Relaxed structures from a DFT study of PH adsorbed on Ru/Si-terminated CsCl-type RuSi(110)

They can include metastable forms and reference structures, such as a clean host or a free molecule. Learned potentials proposed many of the starting structures, and made any amorphous part.

A slab (HPRu32Si32), relaxed in rev-vdW-DF2 with the first 32 atoms held:
66
Lattice="10.1525 0 0 -3.3842 9.5719 0 0 0 22.5" pbc="T T F"
Ru 0.846 1.196 6
Si 3.384 1.196 6
Ru 5.922 1.196 6
Si 8.46 1.196 6
Si 0 3.59 6
Ru 2.538 3.59 6
Si 5.076 3.59 6
Ru 7.614 3.59 6
Ru -0.846 5.982 6
Si 1.692 5.982 6
Ru 4.23 5.982 6
Si 6.768 5.982 6
Si -1.692 8.375 6
Ru 0.846 8.375 6
Si 3.384 8.375 6
Ru 5.922 8.375 6
Si 0 0 8.072
Ru 2.538 0 8.072
Si 5.076 0 8.072
Ru 7.614 0 8.072
Ru -0.846 2.393 8.072
Si 1.692 2.393 8.072
Ru 4.23 2.393 8.072
Si 6.768 2.393 8.072
Si -1.692 4.786 8.072
Ru 0.846 4.786 8.072
Si 3.384 4.786 8.072
Ru 5.922 4.786 8.072
Ru -2.538 7.179 8.072
Si 0 7.179 8.072
Ru 2.538 7.179 8.072
Si 5.076 7.179 8.072
Ru 5.938 1.184 10.083
Ru 7.622 3.577 10.1
Ru -0.853 5.99 10.084
Si 1.701 6.005 10.147
Ru 4.23 5.974 10.081
Ru 0.862 8.369 10.078
Ru 5.93 8.378 10.085
Ru 0.825 1.229 10.152
Si 3.411 1.18 10.168
Si 8.453 1.192 10.18
Si -0.007 3.618 10.209
Ru 2.507 3.593 10.154
Si 5.08 3.589 10.172
Si 6.763 5.983 10.183
Si -1.693 8.369 10.167
Si 3.392 8.373 10.178
Ru 4.297 2.374 12.113
Ru 5.888 4.785 12.125
Ru 2.549 7.154 12.114
Ru 7.599 7.198 12.13
Ru -0.816 9.502 12.105
Ru 4.254 9.556 12.121
Si 0.007 0.025 12.232
Ru 9.227 2.477 12.215
Si 8.376 4.845 12.23
Ru 0.751 4.862 12.185
Si 5.079 7.163 12.245
Si 1.703 9.557 12.246
Si 1.868 2.239 12.301
Si 6.782 2.391 12.302
Si 3.343 4.752 12.264
Si 0.004 7.164 12.325
H -0.65 2.482 13.966
P 0.779 3.288 13.969

A slab (HPRu32Si32), relaxed in rev-vdW-DF2 with the first 32 atoms held:
66
Lattice="10.1525 0 0 -3.3842 9.5719 0 0 0 22.5" pbc="T T F"
Ru 0.846 1.196 6
Si 3.384 1.196 6
Ru 5.922 1.196 6
Si 8.46 1.196 6
Si 0 3.59 6
Ru 2.538 3.59 6
Si 5.076 3.59 6
Ru 7.614 3.59 6
Ru -0.846 5.982 6
Si 1.692 5.982 6
Ru 4.23 5.982 6
Si 6.768 5.982 6
Si -1.692 8.375 6
Ru 0.846 8.375 6
Si 3.384 8.375 6
Ru 5.922 8.375 6
Si 0 0 8.072
Ru 2.538 0 8.072
Si 5.076 0 8.072
Ru 7.614 0 8.072
Ru -0.846 2.393 8.072
Si 1.692 2.393 8.072
Ru 4.23 2.393 8.072
Si 6.768 2.393 8.072
Si -1.692 4.786 8.072
Ru 0.846 4.786 8.072
Si 3.384 4.786 8.072
Ru 5.922 4.786 8.072
Ru -2.538 7.179 8.072
Si 0 7.179 8.072
Ru 2.538 7.179 8.072
Si 5.076 7.179 8.072
Ru 0.828 1.213 10.077
Ru 2.516 3.602 10.077
Ru 7.609 3.583 10.083
Ru -0.843 5.989 10.083
Ru 4.234 5.976 10.086
Ru 5.929 8.374 10.086
Si 3.351 1.22 10.162
Ru 5.93 1.168 10.159
Si 8.475 1.21 10.162
Si -0.006 3.594 10.18
Si 5.076 3.599 10.166
Si 1.684 5.963 10.162
Si 6.777 5.976 10.182
Si -1.702 8.372 10.165
Ru 0.875 8.377 10.16
Si 3.402 8.362 10.209
Ru 2.441 0.017 12.105
Ru 9.282 2.404 12.122
Ru 4.181 2.478 12.106
Ru 0.827 4.805 12.122
Ru 5.942 4.752 12.129
Ru -2.501 7.171 12.129
Si 6.757 2.344 12.245
Si 1.672 2.406 12.243
Si 8.454 4.791 12.249
Ru 2.656 7.1 12.182
Si 5.179 7.105 12.2
Si 0.041 7.206 12.245
Ru 4.341 9.488 12.182
Si 4.818 0.183 12.296
Si 3.386 4.809 12.348
Si 6.745 9.563 12.347
P 2.787 8.795 13.774
H 2.465 9.021 15.151

A slab (HPRu32Si32), relaxed in rev-vdW-DF2 with the first 32 atoms held:
66
Lattice="10.1525 0 0 -3.3842 9.5719 0 0 0 22.5" pbc="T T F"
Ru 0.846 1.196 6
Si 3.384 1.196 6
Ru 5.922 1.196 6
Si 8.46 1.196 6
Si 0 3.59 6
Ru 2.538 3.59 6
Si 5.076 3.59 6
Ru 7.614 3.59 6
Ru -0.846 5.982 6
Si 1.692 5.982 6
Ru 4.23 5.982 6
Si 6.768 5.982 6
Si -1.692 8.375 6
Ru 0.846 8.375 6
Si 3.384 8.375 6
Ru 5.922 8.375 6
Si 0 0 8.072
Ru 2.538 0 8.072
Si 5.076 0 8.072
Ru 7.614 0 8.072
Ru -0.846 2.393 8.072
Si 1.692 2.393 8.072
Ru 4.23 2.393 8.072
Si 6.768 2.393 8.072
Si -1.692 4.786 8.072
Ru 0.846 4.786 8.072
Si 3.384 4.786 8.072
Ru 5.922 4.786 8.072
Ru -2.538 7.179 8.072
Si 0 7.179 8.072
Ru 2.538 7.179 8.072
Si 5.076 7.179 8.072
Ru 0.846 1.197 10.09
Ru 5.922 1.197 10.126
Ru 2.565 3.57 10.112
Ru 7.622 3.599 10.072
Ru -0.846 5.983 10.09
Ru 4.23 5.982 10.09
Ru 0.84 8.366 10.072
Ru 5.896 8.394 10.111
Si 3.379 1.195 10.194
Si 8.467 1.197 10.194
Si 0.009 3.596 10.174
Si 5.076 3.595 10.194
Si 1.688 5.972 10.174
Si 6.773 5.993 10.174
Si -1.701 8.368 10.173
Si 3.386 8.369 10.194
Ru -0.821 2.421 12.119
Ru 0.857 4.777 12.122
Ru 5.941 4.819 12.118
Ru 2.52 7.144 12.119
Ru 7.603 7.187 12.122
Ru -0.872 9.543 12.117
Ru 7.594 0.014 12.17
Ru 4.253 2.376 12.172
Si 6.889 2.564 12.203
Si 1.569 9.4 12.203
Si 1.734 2.396 12.275
Si 3.395 4.744 12.275
Si -1.652 4.843 12.322
Si -0.04 7.121 12.322
Si 5.065 7.219 12.276
Si 6.726 9.568 12.276
P 5.926 1.191 13.728
H 5.919 1.187 15.161

A slab (HPRu32Si32), relaxed in rev-vdW-DF2 with the first 32 atoms held:
66
Lattice="10.1525 0 0 -3.3842 9.5719 0 0 0 22.5" pbc="T T F"
Ru 0.846 1.196 6
Si 3.384 1.196 6
Ru 5.922 1.196 6
Si 8.46 1.196 6
Si 0 3.59 6
Ru 2.538 3.59 6
Si 5.076 3.59 6
Ru 7.614 3.59 6
Ru -0.846 5.982 6
Si 1.692 5.982 6
Ru 4.23 5.982 6
Si 6.768 5.982 6
Si -1.692 8.375 6
Ru 0.846 8.375 6
Si 3.384 8.375 6
Ru 5.922 8.375 6
Si 0 0 8.072
Ru 2.538 0 8.072
Si 5.076 0 8.072
Ru 7.614 0 8.072
Ru -0.846 2.393 8.072
Si 1.692 2.393 8.072
Ru 4.23 2.393 8.072
Si 6.768 2.393 8.072
Si -1.692 4.786 8.072
Ru 0.846 4.786 8.072
Si 3.384 4.786 8.072
Ru 5.922 4.786 8.072
Ru -2.538 7.179 8.072
Si 0 7.179 8.072
Ru 2.538 7.179 8.072
Si 5.076 7.179 8.072
Ru 0.841 1.202 10.088
Ru 5.943 1.183 10.115
Ru 2.532 3.593 10.088
Ru 7.611 3.591 10.088
Ru -0.848 5.985 10.088
Ru 4.213 5.988 10.11
Ru 0.866 8.36 10.115
Ru 5.911 8.39 10.11
Si 3.369 1.207 10.171
Si 8.471 1.217 10.162
Si -0.004 3.592 10.178
Si 5.078 3.591 10.178
Si 1.677 5.966 10.162
Si 6.776 5.977 10.184
Si -1.693 8.373 10.178
Si 3.393 8.369 10.213
Ru 2.52 0 12.115
Ru 4.224 2.41 12.115
Ru 9.296 2.398 12.119
Ru 0.839 4.794 12.12
Ru 5.931 4.762 12.131
Ru -2.513 7.178 12.131
Si 5 0.054 12.247
Si 5.15 7.127 12.204
Ru 2.579 7.188 12.21
Ru 4.236 9.531 12.21
Si 10.148 0.011 12.289
Si 6.755 2.349 12.287
Si 1.69 2.394 12.273
Si 3.373 4.787 12.289
Si 8.451 4.793 12.268
Si 0.037 7.206 12.287
P 3.019 8.634 14.078
H 1.873 9.444 14.485
